Relaxed structures: R-3m Ba2PCl(0001) on Fm-3m HfO2(111)

4 cells of Ba2PCl(0001) on 7 of HfO2(111), with [2-1-10] along [2-31]; the film is strained by +1.5% and +1.5% in the plane and −1.2% along its normal. The learned potential PET-MAD placed the film on the substrate, for up to three pairs of terminations. DFT then relaxed up to 6 Å on each side of the interface, with the rest of the substrate held and the rest of the film rigid, and the same atoms of each slab alone.

The interface (24 Ba, 12 Cl, 49 Hf, 98 O and 12 P atoms), relaxed in r2SCAN+rVV10:
195
Lattice="-1.7812 9.2553 0 -7.1247 -6.1702 0 0 0 56" pbc="T T F"
O -7.123 -4.114 6.925
O -5.342 -1.029 6.925
O -1.779 -1.029 6.925
O -7.123 2.056 6.925
O -3.56 2.056 6.925
O -5.342 5.142 6.925
O -1.779 5.141 6.925
Hf -5.346 -3.091 7.723
Hf -7.128 -0.006 7.723
Hf -3.565 -0.006 7.723
Hf -5.346 3.079 7.723
Hf -1.784 3.079 7.723
Hf -3.565 6.164 7.723
Hf -1.784 9.249 7.723
O -7.124 -2.058 8.456
O -3.561 -2.058 8.456
O -5.343 1.027 8.456
O -1.78 1.027 8.456
O -7.124 4.112 8.456
O -3.561 4.112 8.456
O -1.78 7.197 8.456
O -5.343 -3.087 9.857
O -7.125 -0.002 9.857
O -3.562 -0.002 9.857
O -5.343 3.083 9.857
O -1.781 3.083 9.857
O -3.562 6.168 9.857
O -1.781 9.254 9.857
Hf -7.131 -2.059 10.599
Hf -3.568 -2.059 10.599
Hf -5.35 1.026 10.599
Hf -1.787 1.026 10.599
Hf -7.131 4.111 10.599
Hf -3.568 4.111 10.599
Hf -1.787 7.197 10.599
O -7.125 -4.115 11.327
O -5.344 -1.03 11.327
O -1.781 -1.03 11.327
O -7.125 2.055 11.327
O -3.563 2.055 11.327
O -5.344 5.14 11.327
O -1.782 5.14 11.327
O -7.125 -2.057 12.795
O -3.562 -2.057 12.795
O -5.343 1.028 12.795
O -1.781 1.028 12.795
O -7.125 4.114 12.795
O -3.562 4.114 12.795
O -1.781 7.199 12.795
Hf -7.125 -4.114 13.522
Hf -5.343 -1.028 13.522
Hf -1.781 -1.028 13.522
Hf -7.125 2.057 13.522
Hf -3.562 2.057 13.522
Hf -5.343 5.142 13.522
Hf -1.781 5.142 13.522
O -5.343 -3.085 14.249
O -7.125 0 14.249
O -3.562 0 14.249
O 0 0 14.249
O -5.343 3.085 14.249
O -1.781 3.085 14.249
O -3.562 6.17 14.249
O -7.125 -4.114 15.703
O -5.343 -1.028 15.703
O -1.781 -1.028 15.703
O -7.125 2.057 15.703
O -3.562 2.057 15.703
O -5.343 5.142 15.703
O -1.781 5.142 15.703
Hf -5.343 -3.085 16.43
Hf -7.125 0 16.43
Hf -3.562 0 16.43
Hf 0 0 16.43
Hf -5.343 3.085 16.43
Hf -1.781 3.085 16.43
Hf -3.562 6.17 16.43
O -7.125 -2.057 17.157
O -3.562 -2.057 17.157
O -5.343 1.028 17.157
O -1.781 1.028 17.157
O -7.125 4.114 17.157
O -3.562 4.114 17.157
O -1.781 7.199 17.157
O -5.343 -3.085 18.612
O -7.125 0 18.612
O -3.562 0 18.612
O 0 0 18.612
O -5.343 3.085 18.612
O -1.781 3.085 18.612
O -3.562 6.17 18.612
Hf -7.125 -2.057 19.339
Hf -3.562 -2.057 19.339
Hf -5.343 1.028 19.339
Hf -1.781 1.028 19.339
Hf -7.125 4.114 19.339
Hf -3.562 4.114 19.339
Hf -1.781 7.199 19.339
O -7.125 -4.114 20.066
O -5.343 -1.028 20.066
O -1.781 -1.028 20.066
O -7.125 2.057 20.066
O -3.562 2.057 20.066
O -5.343 5.142 20.066
O -1.781 5.142 20.066
O -7.099 -2.064 21.495
O -1.774 1.074 21.523
O -3.565 4.035 21.467
O -7.165 4.069 21.542
O -1.709 7.254 21.509
O -3.624 -1.965 21.594
O -5.372 0.983 21.665
Hf -1.832 5.148 22.168
Hf -7.16 -4.133 22.259
Hf -5.414 -1.071 22.25
Hf -7.13 2.082 22.261
Hf -3.53 2.101 22.329
Hf -5.306 5.149 22.261
Hf -1.766 -1.089 22.351
O -3.528 6.116 22.714
O -5.368 -3.141 22.989
O -5.29 3.161 23.021
O -1.772 3.194 23.047
O -0.056 0.004 23.076
O -7.359 -0.153 23.156
O -3.362 0.12 23.158
O -5.314 -0.976 24.301
O -7.031 2.03 24.316
O -7.168 -4.068 24.433
O -5.271 5.268 24.39
O -1.697 -1.381 24.528
O -3.525 2.285 24.617
O -2.07 5.095 25.014
Hf -5.355 -3.043 25.089
Hf -7.123 0.015 25.226
Hf -3.569 -0.018 25.183
Hf -8.862 2.988 25.188
Hf -1.647 3.019 25.25
Hf -5.395 3.113 25.21
Hf -3.81 6.053 25.624
O -1.74 0.801 25.843
O -7.195 4.15 25.895
O -6.964 -2.024 26.003
O -5.301 0.983 26.003
O -3.827 -1.952 26.055
O -8.301 1.313 26.262
O -4.425 4.33 26.524
Cl -2.191 2.86 27.737
Cl -3.402 7.083 27.906
Ba -7.727 1.553 29.146
Ba -6.717 -2.935 29.242
Ba -3.206 0.119 29.238
Ba -4.209 4.58 29.308
P -0.513 0.6 30.814
P -5.064 2.043 30.932
P -1.418 5.189 30.906
P -4.125 -2.479 30.97
Ba -2.33 2.621 32.542
Ba -3.207 7.266 32.53
Ba -5.91 -0.466 32.607
Ba -6.799 4.169 32.568
Cl -6.785 -3.025 34.556
Cl -3.222 0.06 34.556
Cl -7.675 1.603 34.556
Cl -4.113 4.688 34.556
Ba -4.113 -2.51 36.569
Ba -0.551 0.575 36.569
Ba -5.004 2.118 36.569
Ba -1.442 5.203 36.569
P -5.893 -0.452 38.232
P -2.331 2.633 38.232
P -6.784 4.175 38.232
P -3.222 7.26 38.232
Ba -6.785 -3.025 39.892
Ba -3.222 0.06 39.892
Ba -7.675 1.603 39.892
Ba -4.113 4.688 39.892
Cl -4.113 -2.511 41.908
Cl -0.551 0.575 41.908
Cl -5.004 2.117 41.908
Cl -1.441 5.202 41.908
Ba -5.844 -0.445 43.954
Ba -2.39 2.617 43.99
Ba -6.735 4.182 43.954
Ba -3.28 7.244 43.99
P -6.797 -3.028 45.554
P -7.688 1.599 45.554
P -3.215 0.06 45.685
P -4.106 4.687 45.685
Ba -0.427 0.595 47.212
Ba -1.318 5.223 47.212
Ba -4.258 -2.543 47.37
Ba -5.148 2.084 47.37
Cl -5.982 -0.473 49.048
Cl -6.873 4.154 49.048

The strained slab of R-3m Ba2PCl(0001) alone (24 Ba, 12 Cl and 12 P atoms), relaxed in r2SCAN+rVV10:
48
Lattice="-1.7812 9.2553 0 -7.1247 -6.1702 0 0 0 35.84" pbc="T T F"
Cl -2.239 2.697 7.152
Cl -3.13 7.325 7.152
Ba -3.069 0.139 8.8
Ba -3.959 4.766 8.8
Ba -6.895 -2.997 8.965
Ba -7.785 1.631 8.965
P -4.114 -2.463 10.488
P -5.004 2.165 10.488
P -0.529 0.628 10.627
P -1.42 5.255 10.627
Ba -5.837 -0.395 12.197
Ba -2.368 2.672 12.243
Ba -6.727 4.232 12.197
Ba -3.258 7.3 12.243
Cl -6.774 -2.972 14.248
Cl -3.212 0.113 14.248
Cl -7.665 1.655 14.248
Cl -4.103 4.74 14.248
Ba -4.103 -2.457 16.261
Ba -0.541 0.628 16.261
Ba -4.994 2.17 16.261
Ba -1.431 5.255 16.261
P -5.883 -0.4 17.923
P -2.321 2.685 17.923
P -6.774 4.228 17.923
P -3.212 7.313 17.923
Ba -6.774 -2.973 19.584
Ba -3.212 0.113 19.584
Ba -7.665 1.655 19.584
Ba -4.103 4.74 19.584
Cl -4.103 -2.458 21.599
Cl -0.54 0.627 21.599
Cl -4.993 2.169 21.599
Cl -1.431 5.255 21.599
Ba -5.834 -0.393 23.645
Ba -6.724 4.235 23.645
Ba -2.38 2.669 23.681
Ba -3.27 7.297 23.681
P -6.787 -2.976 25.246
P -7.678 1.652 25.246
P -3.205 0.112 25.377
P -4.096 4.74 25.377
Ba -0.417 0.647 26.904
Ba -1.308 5.275 26.904
Ba -4.247 -2.491 27.061
Ba -5.138 2.137 27.061
Cl -5.972 -0.421 28.74
Cl -6.862 4.207 28.74
